Relaxed surfaces of YAuGe (P63mc)

Miller indices refer to the conventional cell with roughly a = 4.4 Å, c = 7.4 Å. A slab's termination, or an adsorbate's site, needn't be the most stable one. Unless it was free, the lattice is the bulk crystal's, which may come from another functional.

A (10-12) slab (10 Au, 10 Ge and 10 Y atoms), relaxed in r2SCAN with the first 8 atoms held:
30
Lattice="4.4222 0 0 0 10.6603 0 0 0 27.2424" pbc="T T F"
Ge 2.211 10.139 11.601
Au 2.211 7.917 12.977
Ge 0 2.974 13.377
Y 2.211 4.967 13.601
Y 0 10.297 13.601
Au 2.211 1.67 13.865
Ge 0 7.387 14.265
Au 0 5.166 15.641
Au 2.211 3.242 8.031
Ge 0 8.604 8.053
Y 0 5.241 8.29
Y 2.211 10.523 8.261
Au 2.211 7.412 8.681
Ge 0 2.177 8.84
Au 0 10.565 10.267
Ge 2.211 5.67 10.64
Y 2.211 2.339 10.952
Y 0 7.656 11.002
Au 0 4.364 11.136
Ge 2.211 0.199 15.963
Y 2.211 7.768 16.172
Y 0 2.228 16.41
Au 0 9.737 16.738
Ge 2.211 4.847 16.898
Au 2.211 2.939 18.617
Y 0 5.112 18.82
Au 2.211 7.244 18.982
Ge 0 8.421 19.041
Y 2.211 10.582 18.983
Ge 0 1.981 19.456

A (10-12) slab (20 Au, 20 Ge and 20 Y atoms), relaxed in r2SCAN with the first 22 atoms held:
60
Lattice="8.8443 0 0 0 10.6603 0 0 0 28.6183" pbc="T T F"
Au 2.211 7.917 12.977
Au 6.633 7.917 12.977
Ge 0 2.974 13.377
Ge 4.422 2.974 13.377
Y 2.211 4.967 13.601
Y 6.633 4.967 13.601
Y 0 10.297 13.601
Y 4.422 10.297 13.601
Au 2.211 1.67 13.865
Au 6.633 1.67 13.865
Ge 0 7.387 14.265
Ge 4.422 7.387 14.265
Au 0 5.166 15.641
Au 4.422 5.166 15.641
Ge 2.211 0.222 16.041
Ge 6.633 0.222 16.041
Y 0 2.216 16.264
Y 4.422 2.216 16.264
Y 2.211 7.546 16.264
Y 6.633 7.546 16.264
Au 0 9.579 16.529
Au 4.422 9.579 16.529
Au 2.211 3.001 7.994
Ge 4.446 8.507 8.028
Ge 8.821 8.509 8.029
Y 2.213 10.446 8.281
Y 6.633 10.419 8.271
Y 0.111 5.164 8.38
Y 4.311 5.163 8.381
Au 6.634 7.227 8.576
Au 2.211 7.354 8.663
Ge 4.521 2.169 8.772
Ge 8.745 2.171 8.773
Au 0.013 10.612 10.271
Au 4.41 10.613 10.275
Ge 6.633 5.606 10.571
Ge 2.211 5.676 10.678
Y 2.211 2.307 10.934
Y 6.633 2.344 10.855
Y 4.442 7.675 10.989
Y 8.825 7.675 10.99
Au 0.003 4.364 11.177
Au 4.419 4.366 11.179
Ge 2.21 10.109 11.591
Ge 6.634 10.126 11.588
Ge 6.636 4.664 16.846
Ge 2.208 4.671 16.855
Au 2.151 2.733 18.485
Au 6.693 2.731 18.485
Y 4.432 4.931 18.799
Y 8.837 4.977 18.848
Ge 4.421 8.192 18.915
Ge 0.008 8.263 18.948
Y 2.556 10.455 18.897
Y 6.288 10.46 18.895
Au 2.199 7.094 19.064
Au 6.651 7.123 19.08
Ge 4.42 1.973 19.46
Ge -0.001 2.298 19.89
Au 0 10.498 20.197

A (0001) slab (4 Au, 4 Ge and 4 Y atoms), relaxed in r2SCAN with the first 6 atoms held:
12
Lattice="4.4222 0 0 -2.2111 3.8297 0 0 0 28.5252" pbc="T T F"
Au 2.211 1.277 11.357
Ge 0 2.553 11.914
Y 0 0 13.461
Au 0 2.553 15.065
Ge 2.211 1.277 15.621
Y 0 0 17.168
Au 0 2.553 8.019
Ge 2.211 1.277 8.197
Y 0 0 9.72
Au 2.211 1.277 18.817
Ge 0 2.553 19.435
Y 0 0 20.772

A (10-13) slab (10 Au, 10 Ge and 10 Y atoms), relaxed in r2SCAN with the first 12 atoms held:
30
Lattice="4.4222 0 0 2.2111 13.6739 0 0 0 25.337" pbc="T T F"
Y 4.422 4.007 11.372
Ge 4.422 1.023 11.457
Ge 4.422 7.324 11.803
Au 2.211 5.95 12.028
Y 2.211 9.236 12.411
Au 2.211 12.25 12.374
Y 2.211 0.79 13.449
Ge 4.422 11.48 13.534
Ge 2.211 4.106 13.88
Au 4.422 2.732 14.105
Y 4.422 6.018 14.487
Au 4.422 9.033 14.451
Ge 2.211 0.304 7.744
Y 4.422 2.137 8.248
Au 2.211 12.726 8.199
Au 4.422 5.384 8.669
Ge 2.211 4.171 9.303
Y 2.211 7.239 9.328
Ge 2.211 10.482 9.566
Au 4.422 9.251 10.057
Au 2.211 1.669 10.219
Y 4.422 12.338 10.273
Y 2.211 11.667 15.44
Ge 2.211 8.643 15.727
Ge 4.422 1.091 16.231
Au 4.422 13.604 16.231
Y 2.211 3.178 16.643
Au 2.211 6.144 16.662
Y 4.422 7.98 17.426
Ge 4.422 5.114 17.594

A (20-23) slab (14 Au, 14 Ge and 14 Y atoms), relaxed in r2SCAN with the first 18 atoms held:
42
Lattice="4.4222 0 0 2.2111 18.759 0 0 0 25.139" pbc="T T F"
Y 2.211 0.566 10.677
Ge 2.211 17.32 10.739
Ge 4.422 3.056 10.991
Au 4.422 11.604 11.155
Y 2.211 14.049 11.434
Au 4.422 16.099 11.407
Y 4.422 8.773 12.191
Ge 2.211 6.768 12.253
Ge 2.211 11.262 12.505
Au 4.422 1.052 12.669
Y 2.211 3.497 12.948
Au 4.422 5.546 12.921
Y 2.211 16.98 13.705
Ge 4.422 14.975 13.766
Ge 2.211 0.71 14.019
Au 2.211 9.259 14.183
Au 2.211 13.753 14.435
Y 4.422 11.703 14.462
Y 4.422 3.091 7.64
Ge 2.211 1.087 7.676
Ge 2.211 5.242 7.901
Au 2.211 14.483 8.443
Y 4.422 16.512 8.451
Au 2.211 18.741 8.501
Ge 4.422 9.204 9.21
Y 2.211 11.089 9.18
Ge 4.422 13.519 9.338
Au 2.211 3.399 9.736
Au 2.211 7.996 9.847
Y 4.422 5.912 9.852
Y 2.209 6.41 15.163
Ge 4.423 8.923 15.529
Ge 4.421 4.444 15.662
Au 2.21 3.257 15.775
Y 4.422 1.198 15.929
Au 4.422 17.836 15.981
Y 4.422 14.921 16.697
Ge 2.212 12.858 16.949
Ge 2.211 16.977 16.877
Au 4.419 6.821 16.99
Y 2.212 9.75 17.236
Au 4.423 11.752 17.376
